Relaxed surfaces of Y2MoO6 (P2/c)

Miller indices refer to the conventional cell with roughly a = 7.6 Å, b = 5.3 Å, c = 11.4 Å, beta = 104.4°. A slab's termination, or an adsorbate's site, needn't be the most stable one. Unless it was free, the lattice is the bulk crystal's, which may come from another functional.

A (100) slab (4 Mo, 24 O and 8 Y atoms), relaxed in r2SCAN+U with the first 14 atoms held:
36
Lattice="5.3282 0 0 0 11.3754 0 0 0 22.8167" pbc="T T F"
Y 4.292 0.519 8.724
Y 1.036 6.207 8.724
O 2.624 4.614 9.101
O 2.704 10.302 9.101
O 5.193 4.399 9.689
O 0.135 10.087 9.689
Y 1.419 2.844 10.158
Y 3.91 8.532 10.158
O 5.193 1.289 10.627
O 0.135 6.976 10.627
O 2.624 1.073 11.215
O 2.704 6.761 11.215
Y 4.292 5.169 11.592
Y 1.036 10.856 11.592
O 3.269 3.775 6.445
O 2.428 9.308 6.458
Y 3.842 7.449 6.76
O 0.539 11.03 7.25
O 4.743 5.645 7.35
O 0.172 8.263 7.768
Mo 1.437 9.688 7.903
O 5.265 2.48 7.988
Mo 3.909 3.719 8.023
O 2.682 7.684 8.448
O 2.875 2.154 8.666
O 2.454 9.222 11.651
O 2.646 3.692 11.87
Mo 1.421 7.657 12.295
O 0.067 8.894 12.331
Mo 3.889 1.687 12.415
O 5.156 3.111 12.55
O 0.583 5.73 12.968
O 4.787 0.345 13.065
Y 1.486 3.927 13.558
O 2.895 2.064 13.858
O 2.063 7.597 13.872

A (100) slab (4 Mo, 24 O and 8 Y atoms), relaxed in r2SCAN+U with the first 11 atoms held:
36
Lattice="5.3282 0 0 0 11.3754 0 0 0 22.8167" pbc="T T F"
O 3.269 3.775 6.445
O 2.428 9.308 6.458
Y 3.842 7.449 6.76
O 0.539 11.03 7.25
O 4.743 5.645 7.35
O 0.172 8.263 7.768
Mo 1.437 9.688 7.903
O 5.265 2.48 7.988
Mo 3.909 3.719 8.023
O 2.682 7.684 8.448
O 2.875 2.154 8.666
Y 4.357 0.537 8.761
Y 1 6.218 8.912
O 2.652 4.657 9.141
O 2.652 10.392 9.063
O 5.206 4.384 9.671
O 0.026 10.071 9.7
Y 1.316 2.783 10.023
Y 3.684 8.604 10.315
O 5.145 7.03 10.499
O 5.093 1.277 10.644
Y 3.969 5.218 11.213
O 2.344 6.741 11.155
O 2.41 1.046 11.554
Y 0.68 10.849 11.64
O 2.112 9.2 11.72
O 2.366 3.722 11.819
Mo 1.071 7.632 12.301
O 5.023 8.867 12.341
O 4.846 3.239 12.527
Mo 3.604 1.842 12.659
O 0.164 5.854 12.775
O 4.604 0.537 13.246
Y 1.19 4.128 13.452
O 1.747 7.508 13.861
O 2.648 2.353 14.066

A (100) slab with H added as an adsorbate (1 H, 4 Mo, 24 O and 8 Y atoms, net moment 1 μB), relaxed in r2SCAN+U with the first 11 atoms held:
37
Lattice="5.3282 0 0 0 11.3754 0 0 0 22.8167" pbc="T T F"
O 3.269 3.775 6.445
O 2.428 9.308 6.458
Y 3.842 7.449 6.76
O 0.539 11.03 7.25
O 4.743 5.645 7.35
O 0.172 8.263 7.768
Mo 1.437 9.688 7.903
O 5.265 2.48 7.988
Mo 3.909 3.719 8.023
O 2.682 7.684 8.448
O 2.875 2.154 8.666
Y 4.385 0.57 8.799
Y 0.996 6.197 8.961
O 2.774 10.368 8.98
O 2.594 4.659 9.093
O 5.138 4.423 9.727
O 0.289 9.944 9.749
Y 1.311 2.821 10.046
Y 3.803 8.589 10.116
O 5.264 1.168 10.621
O 5.187 7.023 10.719
O 2.374 6.92 10.902
Y 3.827 5.248 11.387
O 2.57 1.074 11.482
Y 0.966 10.852 11.649
O 2.39 3.647 11.782
O 3.102 9.79 11.813
Mo 1.097 7.131 12.339
O 4.963 3.192 12.441
Mo 3.777 1.808 12.629
H 3.294 9.49 12.708
O 0.751 8.774 12.873
O 5.283 5.745 13
O 4.802 0.49 13.192
O 2.406 6.019 13.285
Y 1.386 4.131 13.533
O 2.824 2.287 14.048

A (100) slab (4 Mo, 24 O and 8 Y atoms), relaxed in r2SCAN+U with the first 11 atoms held:
36
Lattice="5.3282 0 0 0 11.3754 0 0 0 22.8167" pbc="T T F"
O 3.269 3.775 6.445
O 2.428 9.308 6.458
Y 3.842 7.449 6.76
O 0.539 11.03 7.25
O 4.743 5.645 7.35
O 0.172 8.263 7.768
Mo 1.437 9.688 7.903
O 5.265 2.48 7.988
Mo 3.909 3.719 8.023
O 2.682 7.684 8.448
O 2.875 2.154 8.666
Y 4.407 0.559 8.843
Y 0.98 6.239 8.928
O 2.803 10.392 8.905
O 2.611 4.685 9.103
O 5.152 4.421 9.687
O 0.301 9.981 9.746
Y 1.315 2.812 10.036
Y 3.773 8.689 10.199
O 5.223 1.22 10.715
O 5.184 7.011 10.736
O 2.336 6.9 10.985
Y 3.854 5.193 11.24
O 2.579 1.173 11.441
O 2.199 3.897 11.74
O 2.931 9.791 11.688
Y 1.08 10.761 11.68
O 4.895 3.244 12.449
Mo 1.105 7.038 12.374
Mo 3.86 1.728 12.588
O 0.669 8.64 12.881
O 5.201 5.771 12.956
O 4.85 0.466 13.261
Y 1.331 4.07 13.545
O 2.249 6.164 13.495
O 2.809 2.307 13.935
